Relaxed crystal structures

YAgS2 (R3m), relaxed in r2SCAN+rVV10:
{"group": "R3m", "cell": {"a": 3.946, "c": 20.786}, "sites": [["Ag", "3a", 0, 0, 0], ["Y", "3a", 0, 0, 0.1488], ["S", "3a", 0, 0, 0.4032], ["S", "3a", 0, 0, 0.883]]}
